Relaxed structures from a DFT study of these cases:
- a 2-atom Ni cluster on a free monolayer of MoS2, with one top S in 16 missing
- a single Ni adatom on a free monolayer of MoS2, with one top S in 16 missing
- a 3-atom Ni cluster on a free monolayer of MoS2, with one top S in 16 missing
- a 4-atom Ni cluster on a free monolayer of MoS2, with one top S in 16 missing
- a 5-atom Ni cluster on a free monolayer of MoS2, with one top S in 16 missing
- a 6-atom Ni cluster on a free monolayer of MoS2, with one top S in 16 missing

They can include metastable forms and reference structures, such as a clean host or a free molecule. Learned potentials proposed many of the starting structures, and made any amorphous part.

A slab (Mo16NiS31), relaxed in r2SCAN+rVV10 with the first atom held:
48
Lattice="12.6927 0 0 -6.3464 10.9922 0 0 0 21.7" pbc="T T F"
S 1.587 0.916 2.052
S 6.334 9.151 2.034
S 4.75 0.908 2.107
S 7.918 0.908 2.106
S 11.082 0.917 2.052
S -0.012 3.658 2.089
S 3.167 3.651 2.1
S 6.334 3.652 2.107
S 9.501 3.651 2.1
S -1.596 6.401 2.089
S 1.571 6.401 2.089
S 4.746 6.387 2.052
S 7.924 6.387 2.052
S -3.17 9.157 2.052
S -0.012 9.158 2.1
S 3.146 9.157 2.052
Mo -0.012 1.804 3.622
Mo -1.602 4.569 3.647
Mo 1.577 4.569 3.647
Mo -3.202 7.328 3.622
Mo -0.012 7.322 3.647
Mo 3.177 7.328 3.622
Mo 6.334 7.328 3.573
Mo -4.78 10.062 3.573
Mo 4.755 10.063 3.573
Mo 3.155 1.816 3.651
Mo 6.335 1.823 3.665
Mo 9.514 1.817 3.652
Mo 4.75 4.58 3.651
Mo 7.918 4.579 3.651
Mo -1.607 10.065 3.652
Mo 1.583 10.065 3.652
S 1.536 0.848 5.176
S 11.133 0.848 5.176
S 4.739 0.902 5.212
S 7.929 0.902 5.213
S -0.012 3.639 5.19
S 3.16 3.656 5.207
S 6.335 3.664 5.212
S 9.509 3.656 5.207
S -1.613 6.411 5.19
S 1.588 6.411 5.19
S 4.78 6.466 5.176
S 7.889 6.466 5.176
S -3.256 9.147 5.176
S -0.012 9.149 5.207
S 3.232 9.147 5.176
Ni 6.334 9.15 5.261

A slab (Mo16NiS31), relaxed in PBEsol with the first atom held:
48
Lattice="12.6927 0 0 -6.3464 10.9922 0 0 0 21.7" pbc="T T F"
S 1.587 0.916 2.052
S 6.332 9.154 2.036
S 4.747 0.911 2.103
S 7.916 0.911 2.103
S 11.077 0.917 2.052
S -0.015 3.659 2.086
S 3.165 3.654 2.095
S 6.332 3.655 2.103
S 9.499 3.654 2.095
S -1.6 6.405 2.086
S 1.571 6.405 2.086
S 4.746 6.389 2.052
S 7.917 6.39 2.052
S -3.174 9.163 2.052
S -0.015 9.161 2.095
S 3.145 9.163 2.052
Mo -0.014 1.805 3.612
Mo 3.152 1.821 3.641
Mo 9.511 1.821 3.641
Mo -1.604 4.572 3.635
Mo 1.575 4.572 3.635
Mo 4.746 4.581 3.641
Mo 7.918 4.581 3.641
Mo -3.205 7.332 3.613
Mo -0.015 7.325 3.635
Mo 3.176 7.332 3.612
Mo 6.332 7.33 3.57
Mo -4.782 10.065 3.57
Mo -1.608 10.066 3.641
Mo 1.579 10.066 3.641
Mo 4.752 10.066 3.57
Mo 6.332 1.826 3.653
S 1.536 0.854 5.159
S 4.738 0.905 5.193
S 7.926 0.905 5.193
S 11.128 0.854 5.158
S -0.015 3.641 5.17
S 3.156 3.659 5.188
S 6.332 3.666 5.193
S 9.507 3.659 5.188
S -1.615 6.414 5.17
S 1.586 6.414 5.17
S 4.775 6.465 5.158
S 7.889 6.465 5.159
S -3.253 9.15 5.159
S -0.015 9.151 5.188
S 3.224 9.15 5.159
Ni 6.332 9.154 5.253

A slab (Mo16NiS31), relaxed in rev-vdW-DF2 with the first atom held:
48
Lattice="12.6927 0 0 -6.3464 10.9922 0 0 0 21.7" pbc="T T F"
S 1.587 0.916 2.052
S 6.334 9.154 2.036
S 4.749 0.911 2.102
S 7.918 0.911 2.102
S 11.081 0.917 2.052
S -0.012 3.66 2.086
S 3.166 3.655 2.095
S 6.334 3.656 2.102
S 9.501 3.655 2.095
S -1.597 6.405 2.086
S 1.572 6.405 2.086
S 4.748 6.391 2.052
S 7.92 6.392 2.052
S -3.173 9.161 2.052
S -0.013 9.161 2.095
S 3.148 9.162 2.052
Mo -0.012 1.806 3.632
Mo -3.202 7.332 3.633
Mo 3.177 7.332 3.632
Mo 6.334 7.331 3.589
Mo -4.78 10.065 3.589
Mo 4.755 10.065 3.589
Mo 3.155 1.821 3.66
Mo 6.334 1.826 3.671
Mo 9.513 1.821 3.659
Mo -1.602 4.572 3.654
Mo 1.577 4.572 3.654
Mo 4.748 4.581 3.66
Mo 7.919 4.582 3.659
Mo -0.012 7.325 3.654
Mo -1.606 10.067 3.66
Mo 1.581 10.067 3.659
S 1.539 0.855 5.197
S 4.74 0.906 5.231
S 7.928 0.906 5.231
S 11.129 0.855 5.197
S -0.013 3.642 5.209
S 3.159 3.659 5.226
S 6.334 3.666 5.231
S 9.509 3.659 5.226
S -1.612 6.413 5.209
S 1.587 6.413 5.209
S 4.777 6.464 5.197
S 7.891 6.464 5.197
S -3.251 9.151 5.197
S -0.012 9.152 5.226
S 3.226 9.151 5.197
Ni 6.334 9.154 5.298

A slab (Mo16Ni2S31), relaxed in r2SCAN+rVV10 with the first atom held:
49
Lattice="12.6927 0 0 -6.3464 10.9922 0 0 0 21.7" pbc="T T F"
S 1.587 0.916 2.052
S 4.751 0.916 2.114
S 7.909 0.917 2.113
S 11.072 0.916 2.05
S -0.012 3.661 2.096
S 3.163 3.656 2.113
S 6.333 3.659 2.132
S 9.493 3.656 2.112
S -1.597 6.403 2.096
S 1.567 6.399 2.101
S 4.753 6.401 2.115
S 7.906 6.398 2.115
S 6.331 9.127 2.068
S -3.172 9.157 2.059
S -0.016 9.155 2.101
S 3.141 9.157 2.059
Mo -0.016 1.801 3.622
Mo -3.181 7.332 3.646
Mo 3.152 7.334 3.648
Mo 6.331 7.329 3.644
Mo -4.776 10.073 3.581
Mo 4.747 10.074 3.581
Mo 3.148 1.816 3.66
Mo 6.33 1.825 3.683
Mo 9.513 1.815 3.659
Mo -1.601 4.568 3.656
Mo 1.571 4.567 3.663
Mo 4.741 4.569 3.684
Mo 7.922 4.568 3.688
Mo -0.015 7.322 3.658
Mo -1.605 10.068 3.655
Mo 1.576 10.068 3.655
S 1.523 0.841 5.183
S 11.134 0.846 5.183
S 4.732 0.899 5.224
S 7.927 0.899 5.222
S -0.019 3.629 5.197
S 3.144 3.637 5.224
S 9.523 3.64 5.223
S 6.328 3.656 5.243
S -1.598 6.407 5.207
S 1.566 6.411 5.208
S -3.247 9.159 5.183
S -0.016 9.156 5.213
S 3.216 9.162 5.184
S 4.673 6.423 5.258
S 7.993 6.422 5.259
Ni 6.333 9.204 5.262
Ni 6.334 7.018 6.309

A slab (Mo16Ni2S31, net moment 2 μB), relaxed in r2SCAN+rVV10 with the first atom held:
49
Lattice="12.6927 0 0 -6.3464 10.9922 0 0 0 21.7" pbc="T T F"
S 1.587 0.916 2.052
S 11.071 0.932 2.04
S 3.159 9.213 2.04
S 6.33 9.19 1.999
S 4.746 0.942 2.098
S 7.912 0.948 2.092
S -0.02 3.693 2.069
S 3.169 3.687 2.087
S 6.334 3.693 2.098
S 9.492 3.69 2.088
S 1.569 6.445 2.069
S 4.777 6.442 2.052
S 7.911 6.449 2.085
S -1.622 6.452 2.104
S -3.198 9.191 2.085
S -0.019 9.201 2.088
Mo -0.02 1.829 3.597
Mo 3.152 1.847 3.644
Mo 9.508 1.849 3.639
Mo -1.612 4.595 3.635
Mo 1.574 4.607 3.627
Mo 4.753 4.621 3.644
Mo 7.918 4.607 3.65
Mo -0.008 7.373 3.635
Mo 3.183 7.377 3.597
Mo 6.331 7.432 3.579
Mo -4.84 10.067 3.579
Mo -1.6 10.105 3.65
Mo 1.584 10.108 3.639
Mo 4.784 10.082 3.558
Mo 6.331 1.861 3.653
Mo -3.211 7.37 3.653
S 1.513 0.878 5.158
S 4.738 0.947 5.207
S 7.928 0.939 5.202
S 11.134 0.873 5.155
S -0.01 3.662 5.167
S 3.153 3.696 5.191
S 6.326 3.698 5.207
S 9.509 3.683 5.204
S -1.554 6.413 5.236
S 1.6 6.452 5.167
S 4.773 6.525 5.158
S 7.824 6.482 5.227
S -3.27 9.249 5.227
S -0.004 9.19 5.204
S 3.242 9.188 5.155
Ni -3.195 7.36 6.274
Ni -3.203 7.361 8.458

A slab (Mo16Ni2S31), relaxed in r2SCAN+rVV10 with the first atom held:
49
Lattice="12.6927 0 0 -6.3464 10.9922 0 0 0 21.7" pbc="T T F"
S 1.587 0.916 2.052
S 4.739 6.391 2.049
S 7.978 6.39 2.049
S 4.767 0.914 2.075
S 7.95 0.915 2.075
S 11.129 0.918 2.053
S 0.012 3.661 2.091
S 3.17 3.655 2.078
S 6.358 3.667 2.076
S 9.546 3.655 2.079
S -1.576 6.419 2.098
S 1.6 6.418 2.098
S 6.358 9.133 2.119
S -3.149 9.166 2.062
S 0.012 9.164 2.085
S 3.173 9.167 2.062
Mo 0.012 1.81 3.632
Mo 3.17 1.824 3.63
Mo 6.358 1.834 3.625
Mo 9.546 1.824 3.63
Mo -1.573 4.577 3.644
Mo 1.597 4.577 3.644
Mo 4.752 4.571 3.63
Mo 7.964 4.571 3.63
Mo -3.163 7.342 3.645
Mo 0.012 7.332 3.649
Mo 3.187 7.342 3.644
Mo 6.358 7.253 3.581
Mo -4.713 10.06 3.601
Mo -1.571 10.08 3.636
Mo 1.595 10.081 3.636
Mo 4.737 10.06 3.601
S 1.58 0.875 5.173
S 4.774 0.928 5.182
S 7.943 0.928 5.182
S 11.136 0.875 5.173
S 0.012 3.649 5.192
S 3.177 3.649 5.193
S 9.54 3.649 5.193
S 6.358 3.657 5.173
S -1.579 6.415 5.201
S 1.603 6.415 5.201
S 4.778 6.412 5.207
S 7.937 6.413 5.207
S -3.154 9.187 5.24
S 0.012 9.169 5.192
S 3.178 9.187 5.24
Ni 5.226 8.525 5.539
Ni 7.489 8.528 5.537

A slab (Mo16Ni2S31), relaxed in r2SCAN+rVV10 with the first atom held:
49
Lattice="12.6927 0 0 -6.3464 10.9922 0 0 0 21.7" pbc="T T F"
S 1.587 0.916 2.052
S 11.105 0.93 2.036
S 3.137 9.114 2.036
S 4.77 0.886 2.105
S 7.942 0.884 2.11
S 3.164 3.643 2.082
S 6.355 3.631 2.105
S 9.507 3.64 2.115
S -0.021 3.662 2.093
S -1.625 6.407 2.126
S 1.555 6.392 2.093
S 4.737 6.372 2.052
S 7.916 6.375 2.095
S -0.008 9.143 2.114
S 6.361 9.125 2.087
S -3.173 9.154 2.095
Mo 4.738 10.062 3.522
Mo 0.009 1.808 3.625
Mo 3.169 1.815 3.638
Mo 1.576 4.559 3.643
Mo 4.749 4.553 3.637
Mo 3.175 7.292 3.626
Mo 6.333 7.279 3.615
Mo -4.747 10.072 3.615
Mo 6.353 1.801 3.661
Mo 9.534 1.8 3.658
Mo -1.605 4.562 3.667
Mo 7.926 4.553 3.671
Mo -3.219 7.328 3.676
Mo -0.017 7.313 3.666
Mo 1.599 10.039 3.659
Mo -1.59 10.056 3.671
S 11.18 0.832 5.194
S 1.575 0.89 5.177
S 4.756 0.905 5.209
S 7.95 0.88 5.214
S -0.003 3.638 5.197
S 3.165 3.642 5.196
S 6.331 3.633 5.209
S 9.519 3.627 5.222
S -1.616 6.402 5.221
S 1.585 6.388 5.197
S 4.753 6.395 5.177
S 0.008 9.139 5.222
S 3.261 9.098 5.194
S 7.873 6.413 5.256
S -3.227 9.172 5.256
Ni 7.363 8.546 5.544
Ni 5.404 9.678 5.731

A slab (Mo16Ni2S31, net moment 2 μB), relaxed in r2SCAN+rVV10 with the first atom held:
49
Lattice="12.6927 0 0 -6.3464 10.9922 0 0 0 21.7" pbc="T T F"
S 1.587 0.916 2.052
S -3.192 9.196 2.05
S 6.334 9.163 2.011
S 4.757 0.937 2.1
S 7.92 0.933 2.107
S 11.073 0.915 2.058
S -0.02 3.682 2.078
S 3.172 3.676 2.088
S 6.345 3.682 2.125
S 9.487 3.679 2.119
S -1.605 6.432 2.083
S 1.575 6.432 2.075
S 4.766 6.423 2.058
S 7.898 6.404 2.077
S -0.008 9.187 2.089
S 3.171 9.197 2.057
Mo -0.015 1.821 3.609
Mo 3.156 1.838 3.643
Mo -1.6 4.606 3.643
Mo 1.577 4.596 3.63
Mo -3.21 7.367 3.613
Mo -0.011 7.352 3.635
Mo 3.182 7.361 3.612
Mo 6.328 7.384 3.584
Mo -4.82 10.068 3.569
Mo -1.608 10.093 3.64
Mo 1.588 10.09 3.649
Mo 4.801 10.068 3.574
Mo 6.343 1.837 3.667
Mo 9.506 1.827 3.658
Mo 4.746 4.612 3.65
Mo 7.914 4.607 3.672
S 1.527 0.863 5.161
S 4.733 0.919 5.207
S 7.931 0.915 5.223
S 11.148 0.856 5.171
S -0.005 3.661 5.174
S 3.146 3.68 5.196
S 1.59 6.439 5.175
S -1.616 6.45 5.182
S 4.773 6.498 5.172
S 7.874 6.573 5.228
S -3.263 9.187 5.162
S -0.012 9.172 5.198
S 3.247 9.173 5.167
S 6.282 3.662 5.266
S 9.555 3.662 5.255
Ni 7.917 4.681 6.273
Ni 7.884 4.866 8.447

A slab (Mo16Ni2S31, net moment 2 μB), relaxed in r2SCAN+rVV10 with the first atom held:
49
Lattice="12.6927 0 0 -6.3464 10.9922 0 0 0 21.7" pbc="T T F"
S 1.587 0.916 2.052
S 6.336 9.179 2.003
S 4.754 0.931 2.105
S 7.916 0.932 2.104
S 11.079 0.919 2.051
S -0.014 3.686 2.081
S 3.164 3.684 2.09
S 6.335 3.68 2.104
S 9.502 3.682 2.092
S -1.585 6.445 2.115
S 1.558 6.444 2.113
S 4.766 6.435 2.054
S 7.901 6.433 2.057
S -3.192 9.206 2.064
S -0.013 9.173 2.13
S 3.165 9.204 2.061
Mo -0.013 1.822 3.608
Mo 3.155 1.842 3.64
Mo 9.513 1.841 3.643
Mo -1.597 4.587 3.644
Mo 1.571 4.587 3.643
Mo 4.752 4.612 3.643
Mo 7.916 4.612 3.647
Mo -3.221 7.376 3.621
Mo 3.195 7.376 3.619
Mo 6.333 7.403 3.573
Mo -4.824 10.069 3.576
Mo 4.797 10.069 3.571
Mo 6.334 1.851 3.664
Mo -0.013 7.353 3.683
Mo -1.626 10.098 3.66
Mo 1.601 10.098 3.658
S 1.527 0.87 5.162
S 4.729 0.942 5.212
S 7.937 0.94 5.213
S 11.142 0.866 5.161
S -0.013 3.65 5.187
S 3.163 3.678 5.198
S 6.332 3.699 5.207
S 9.506 3.677 5.2
S -1.671 6.41 5.241
S 1.647 6.41 5.241
S 4.792 6.504 5.168
S 7.873 6.506 5.169
S -3.285 9.182 5.18
S 3.261 9.182 5.177
S -0.012 9.242 5.269
Ni -0.01 7.33 6.286
Ni 0.006 7.3 8.471

A slab (Mo16Ni2S31), relaxed in PBEsol with the first atom held:
49
Lattice="12.6927 0 0 -6.3464 10.9922 0 0 0 21.7" pbc="T T F"
S 1.587 0.916 2.052
S 4.735 6.382 2.044
S 7.982 6.382 2.044
S 4.765 0.906 2.073
S 7.952 0.906 2.074
S 11.129 0.914 2.051
S 0.012 3.659 2.089
S 3.168 3.651 2.073
S 6.358 3.662 2.072
S 9.549 3.65 2.073
S -1.578 6.419 2.1
S 1.602 6.419 2.1
S 6.359 9.127 2.123
S -3.151 9.165 2.063
S 0.012 9.159 2.086
S 3.175 9.164 2.063
Mo 0.012 1.809 3.622
Mo 3.171 1.823 3.619
Mo 6.358 1.826 3.612
Mo 9.546 1.822 3.619
Mo -1.575 4.573 3.634
Mo 1.598 4.573 3.635
Mo 4.749 4.564 3.618
Mo 7.968 4.564 3.618
Mo 6.358 7.231 3.568
Mo -3.17 7.34 3.638
Mo 0.012 7.331 3.643
Mo 3.194 7.34 3.638
Mo -4.713 10.065 3.596
Mo -1.572 10.074 3.63
Mo 1.596 10.074 3.63
Mo 4.737 10.063 3.596
S 1.584 0.881 5.157
S 4.774 0.925 5.163
S 7.942 0.925 5.163
S 11.133 0.88 5.157
S 0.012 3.647 5.173
S 3.177 3.644 5.175
S 6.358 3.649 5.15
S 9.54 3.644 5.175
S -1.582 6.412 5.184
S 1.606 6.412 5.184
S 4.778 6.395 5.19
S 7.939 6.396 5.19
S -3.159 9.187 5.225
S 0.012 9.165 5.179
S 3.183 9.187 5.226
Ni 5.215 8.497 5.51
Ni 7.5 8.499 5.508

A slab (Mo16Ni2S31), relaxed in rev-vdW-DF2 with the first atom held:
49
Lattice="12.6927 0 0 -6.3464 10.9922 0 0 0 21.7" pbc="T T F"
S 1.587 0.916 2.052
S 4.765 0.919 2.068
S 7.95 0.919 2.068
S 11.129 0.918 2.052
S 0.011 3.665 2.087
S 3.169 3.66 2.073
S 6.358 3.675 2.071
S 9.546 3.66 2.073
S -1.579 6.424 2.096
S 1.602 6.424 2.096
S 4.743 6.399 2.051
S 7.972 6.399 2.051
S 6.357 9.138 2.114
S -3.153 9.171 2.058
S 0.011 9.167 2.076
S 3.176 9.171 2.058
Mo 0.012 1.814 3.64
Mo 3.17 1.829 3.637
Mo 6.358 1.839 3.628
Mo 9.545 1.83 3.637
Mo 4.75 4.575 3.637
Mo 7.966 4.575 3.637
Mo 6.358 7.265 3.598
Mo -4.717 10.063 3.614
Mo -1.57 10.085 3.64
Mo 1.593 10.085 3.639
Mo 4.739 10.064 3.613
Mo -1.575 4.58 3.652
Mo 1.598 4.58 3.652
Mo -3.168 7.349 3.655
Mo 0.011 7.338 3.656
Mo 3.192 7.35 3.655
S 1.581 0.881 5.194
S 4.775 0.933 5.197
S 7.94 0.933 5.197
S 11.134 0.881 5.193
S 0.011 3.653 5.211
S 3.176 3.652 5.212
S 6.358 3.66 5.189
S 9.539 3.652 5.212
S -1.581 6.42 5.219
S 1.604 6.42 5.219
S 4.776 6.409 5.23
S 7.939 6.409 5.231
S 0.011 9.174 5.208
S -3.143 9.195 5.257
S 3.166 9.196 5.257
Ni 5.217 8.534 5.59
Ni 7.497 8.535 5.59

A slab (Mo16Ni2S31), relaxed in PBEsol with the first atom held:
49
Lattice="12.6927 0 0 -6.3464 10.9922 0 0 0 21.7" pbc="T T F"
S 1.587 0.916 2.052
S 11.066 0.93 2.043
S 4.76 6.437 2.039
S 3.156 9.22 2.042
S 6.333 9.198 2.006
S 4.75 0.95 2.097
S 7.91 0.95 2.1
S -0.018 3.686 2.059
S 3.166 3.683 2.076
S 6.325 3.687 2.098
S 9.492 3.687 2.089
S 1.565 6.446 2.06
S 7.89 6.447 2.062
S -1.613 6.451 2.084
S -3.196 9.22 2.068
S -0.017 9.209 2.087
Mo -0.019 1.829 3.588
Mo 9.505 1.845 3.637
Mo 3.149 1.852 3.631
Mo -1.6 4.601 3.618
Mo 1.572 4.606 3.607
Mo 4.737 4.621 3.63
Mo 7.907 4.617 3.603
Mo -3.218 7.386 3.583
Mo -0.009 7.374 3.621
Mo 3.175 7.374 3.584
Mo 6.304 7.423 3.563
Mo -4.827 10.079 3.577
Mo -1.604 10.114 3.641
Mo 1.582 10.108 3.637
Mo 4.779 10.085 3.554
Mo 6.33 1.86 3.654
S 1.522 0.889 5.143
S 11.135 0.874 5.139
S -0.006 3.665 5.142
S 1.594 6.451 5.142
S 4.753 6.509 5.135
S 3.237 9.184 5.137
S 4.731 0.949 5.193
S 7.927 0.94 5.194
S 3.141 3.698 5.17
S 6.293 3.694 5.239
S 9.544 3.683 5.213
S -1.571 6.423 5.194
S 7.781 6.565 5.224
S -3.255 9.236 5.21
S -0.011 9.188 5.181
Ni 7.945 4.71 6.138
Ni -3.218 7.321 6.137

A slab (Mo16Ni2S31, net moment 2 μB), relaxed in rev-vdW-DF2 with the first atom held:
49
Lattice="12.6927 0 0 -6.3464 10.9922 0 0 0 21.7" pbc="T T F"
S 1.587 0.916 2.052
S -3.192 9.194 2.049
S 6.333 9.161 2.011
S 4.758 0.937 2.098
S 7.921 0.932 2.104
S 11.072 0.916 2.057
S -0.021 3.683 2.077
S 3.173 3.676 2.087
S 6.348 3.684 2.127
S 9.482 3.681 2.122
S -1.606 6.431 2.081
S 1.575 6.431 2.073
S 4.764 6.421 2.056
S 7.898 6.398 2.08
S -0.008 9.186 2.085
S 3.171 9.196 2.055
Mo -0.016 1.821 3.62
Mo 1.577 4.596 3.64
Mo -3.209 7.366 3.624
Mo -0.011 7.351 3.643
Mo 3.181 7.361 3.62
Mo 6.326 7.38 3.595
Mo -4.82 10.068 3.58
Mo -1.607 10.092 3.649
Mo 4.8 10.068 3.585
Mo 3.155 1.838 3.653
Mo 6.344 1.837 3.677
Mo 9.506 1.827 3.668
Mo -1.602 4.606 3.655
Mo 4.745 4.612 3.661
Mo 7.914 4.607 3.694
Mo 1.587 10.088 3.657
S 1.527 0.864 5.182
S 4.734 0.918 5.228
S 7.93 0.911 5.244
S 11.147 0.856 5.194
S -0.005 3.661 5.196
S 3.145 3.679 5.218
S 1.59 6.439 5.196
S -1.614 6.452 5.204
S 4.77 6.497 5.194
S -3.261 9.188 5.185
S -0.012 9.171 5.219
S 3.245 9.172 5.188
S 6.277 3.659 5.288
S 9.559 3.658 5.279
S 7.872 6.581 5.25
Ni 7.916 4.69 6.346
Ni 7.872 4.97 8.507

A slab (Mo16Ni3S31), relaxed in r2SCAN+rVV10 with the first atom held:
50
Lattice="12.6927 0 0 -6.3464 10.9922 0 0 0 21.7" pbc="T T F"
S 1.587 0.916 2.052
S 4.757 0.885 2.048
S 7.952 0.885 2.049
S 6.354 3.653 2.048
S 11.122 0.916 2.053
S 0.008 3.632 2.098
S 3.168 3.647 2.061
S 9.541 3.647 2.061
S -1.585 6.392 2.098
S 1.602 6.392 2.098
S 4.743 6.383 2.052
S 7.966 6.383 2.053
S -3.148 9.117 2.053
S 0.009 9.121 2.061
S 3.164 9.117 2.053
S 6.354 9.136 2.179
Mo 3.175 1.825 3.613
Mo 6.354 1.808 3.587
Mo 9.534 1.825 3.614
Mo -1.58 4.555 3.643
Mo 1.596 4.555 3.643
Mo 4.75 4.553 3.613
Mo 7.96 4.552 3.613
Mo 6.354 7.215 3.609
Mo 0.008 7.306 3.643
Mo -1.566 10.038 3.613
Mo 1.583 10.038 3.614
Mo -4.675 10.097 3.609
Mo 4.691 10.097 3.61
Mo 0.008 1.799 3.654
Mo -3.172 7.308 3.655
Mo 3.189 7.308 3.654
S 4.784 0.901 5.144
S 7.924 0.902 5.145
S 6.355 3.621 5.144
S 1.633 0.909 5.23
S 11.076 0.909 5.23
S 0.008 3.637 5.202
S 3.187 3.637 5.182
S 9.523 3.637 5.183
S 4.772 6.346 5.23
S 7.937 6.346 5.23
S -1.58 6.389 5.202
S 1.597 6.389 5.202
S 0.008 9.142 5.183
S -3.131 9.161 5.23
S 3.147 9.16 5.23
Ni 5.18 8.458 5.538
Ni 7.529 8.458 5.535
Ni 6.355 10.493 5.539

A slab (Mo16Ni3S31), relaxed in r2SCAN+rVV10 with the first atom held:
50
Lattice="12.6927 0 0 -6.3464 10.9922 0 0 0 21.7" pbc="T T F"
S 1.587 0.916 2.052
S 4.756 0.887 2.05
S 7.95 0.887 2.049
S 6.353 3.653 2.049
S 11.121 0.918 2.051
S 0.008 3.634 2.097
S 3.168 3.648 2.062
S 9.539 3.648 2.061
S -1.586 6.394 2.097
S 1.601 6.394 2.098
S 4.743 6.384 2.054
S 7.966 6.383 2.051
S -3.15 9.12 2.052
S 0.007 9.123 2.062
S 3.163 9.119 2.054
S 6.353 9.137 2.178
Mo 3.174 1.826 3.614
Mo 6.353 1.809 3.59
Mo 9.533 1.827 3.613
Mo -1.581 4.556 3.642
Mo 1.596 4.557 3.642
Mo 4.75 4.554 3.614
Mo 7.958 4.554 3.613
Mo 6.356 7.217 3.61
Mo 0.008 7.307 3.642
Mo -1.568 10.039 3.614
Mo 1.582 10.04 3.614
Mo -4.678 10.097 3.608
Mo 4.692 10.1 3.61
Mo 0.007 1.8 3.652
Mo -3.174 7.309 3.652
Mo 3.187 7.309 3.655
S 4.783 0.902 5.146
S 7.923 0.903 5.146
S 6.354 3.622 5.146
S 1.629 0.908 5.229
S 11.077 0.912 5.23
S 0.007 3.639 5.2
S 3.185 3.638 5.183
S 9.522 3.639 5.181
S 4.772 6.347 5.232
S 7.938 6.348 5.23
S -1.582 6.391 5.2
S 1.595 6.39 5.202
S 0.007 9.143 5.183
S -3.136 9.16 5.229
S 3.146 9.162 5.232
Ni 5.176 8.458 5.533
Ni 7.528 8.457 5.549
Ni 6.351 10.495 5.549

A slab (Mo16Ni3S31, net moment 2 μB), relaxed in r2SCAN+rVV10 with the first atom held:
50
Lattice="12.6927 0 0 -6.3464 10.9922 0 0 0 21.7" pbc="T T F"
S 1.587 0.916 2.052
S 7.941 6.363 2.036
S -3.148 9.141 2.036
S 6.34 9.141 2.045
S 4.768 0.892 2.103
S 7.939 0.889 2.117
S 11.104 0.86 2.125
S -0.003 3.636 2.102
S 3.171 3.641 2.092
S 6.351 3.632 2.103
S 9.52 3.624 2.11
S -1.576 6.381 2.095
S 1.588 6.392 2.102
S 4.738 6.375 2.051
S 0.012 9.142 2.109
S 3.2 9.154 2.124
Mo 3.17 1.806 3.643
Mo 4.76 4.56 3.642
Mo 7.931 4.566 3.649
Mo -3.192 7.314 3.612
Mo 6.359 7.302 3.552
Mo -4.752 10.042 3.554
Mo -1.596 10.048 3.649
Mo 0.007 1.795 3.656
Mo 6.348 1.807 3.667
Mo 9.513 1.798 3.675
Mo -1.589 4.552 3.657
Mo 1.589 4.554 3.653
Mo 0.002 7.307 3.657
Mo 3.187 7.303 3.655
Mo 4.822 10.017 3.663
Mo 1.591 10.062 3.674
S 1.572 0.829 5.167
S 4.747 0.887 5.207
S 7.93 0.893 5.236
S 11.137 0.891 5.247
S 0.005 3.638 5.207
S 3.177 3.639 5.204
S 6.344 3.654 5.207
S 9.512 3.653 5.216
S -1.609 6.401 5.191
S 1.591 6.384 5.208
S 4.809 6.434 5.166
S 7.892 6.469 5.175
S -3.26 9.129 5.174
S -0.015 9.135 5.215
S 3.185 9.108 5.245
Ni 6.633 8.969 5.429
Ni 4.809 10.018 6.343
Ni 6.294 9.102 7.685

A slab (Mo16Ni3S31), relaxed in PBEsol with the first atom held:
50
Lattice="12.6927 0 0 -6.3464 10.9922 0 0 0 21.7" pbc="T T F"
S 1.587 0.916 2.052
S 4.755 0.88 2.053
S 7.953 0.88 2.053
S 11.121 0.915 2.052
S 0.008 3.624 2.103
S 3.166 3.644 2.064
S 6.354 3.65 2.053
S 9.542 3.644 2.064
S -1.588 6.389 2.103
S 1.604 6.389 2.102
S 4.739 6.375 2.052
S 7.968 6.375 2.052
S -3.144 9.111 2.052
S 0.008 9.115 2.064
S 3.16 9.111 2.052
S 6.354 9.132 2.179
Mo 3.174 1.822 3.608
Mo 6.354 1.803 3.583
Mo 9.534 1.822 3.608
Mo 4.748 4.548 3.608
Mo 7.96 4.548 3.608
Mo -1.581 4.55 3.638
Mo 1.596 4.55 3.638
Mo 6.354 7.203 3.598
Mo 0.008 7.302 3.638
Mo -1.566 10.032 3.608
Mo 1.582 10.032 3.608
Mo -4.669 10.096 3.598
Mo 4.684 10.096 3.598
Mo 0.008 1.79 3.65
Mo -3.177 7.306 3.65
Mo 3.192 7.306 3.65
S 4.784 0.897 5.131
S 7.924 0.897 5.131
S 6.354 3.616 5.131
S 1.636 0.904 5.216
S 11.072 0.904 5.216
S 0.008 3.631 5.188
S 3.185 3.633 5.17
S 9.523 3.633 5.17
S 4.774 6.339 5.216
S 7.934 6.339 5.216
S -1.582 6.386 5.188
S 1.598 6.386 5.187
S 0.008 9.137 5.17
S -3.131 9.159 5.216
S 3.146 9.159 5.216
Ni 5.172 8.449 5.513
Ni 7.536 8.449 5.513
Ni 6.354 10.496 5.514

A slab (Mo16Ni3S31), relaxed in rev-vdW-DF2 with the first atom held:
50
Lattice="12.6927 0 0 -6.3464 10.9922 0 0 0 21.7" pbc="T T F"
S 1.587 0.916 2.052
S 4.755 0.889 2.037
S 7.959 0.889 2.037
S 6.356 3.663 2.037
S 11.126 0.916 2.053
S 0.01 3.634 2.096
S 3.17 3.655 2.052
S 9.545 3.654 2.053
S -1.587 6.4 2.096
S 1.607 6.4 2.096
S 4.75 6.392 2.053
S 7.964 6.393 2.053
S -3.152 9.124 2.053
S 0.011 9.126 2.052
S 3.172 9.125 2.053
S 6.357 9.142 2.186
Mo 3.178 1.832 3.615
Mo 6.357 1.814 3.583
Mo 9.535 1.832 3.617
Mo -1.579 4.56 3.649
Mo 1.6 4.56 3.649
Mo 4.752 4.557 3.617
Mo 7.962 4.557 3.616
Mo 6.357 7.221 3.627
Mo 0.01 7.313 3.649
Mo -1.563 10.044 3.616
Mo 1.583 10.045 3.617
Mo -4.673 10.102 3.627
Mo 4.694 10.102 3.628
Mo 0.01 1.801 3.666
Mo -3.174 7.316 3.667
Mo 3.195 7.317 3.666
S 4.791 0.911 5.157
S 7.921 0.91 5.157
S 0.01 3.644 5.22
S 3.189 3.642 5.198
S 6.357 3.621 5.157
S 9.524 3.643 5.199
S -1.577 6.395 5.221
S 1.599 6.395 5.22
S 0.01 9.148 5.199
S 1.647 0.926 5.253
S 11.068 0.926 5.254
S 4.77 6.337 5.254
S 7.943 6.337 5.254
S -3.114 9.171 5.254
S 3.135 9.17 5.254
Ni 5.173 8.459 5.585
Ni 7.541 8.458 5.584
Ni 6.357 10.509 5.586
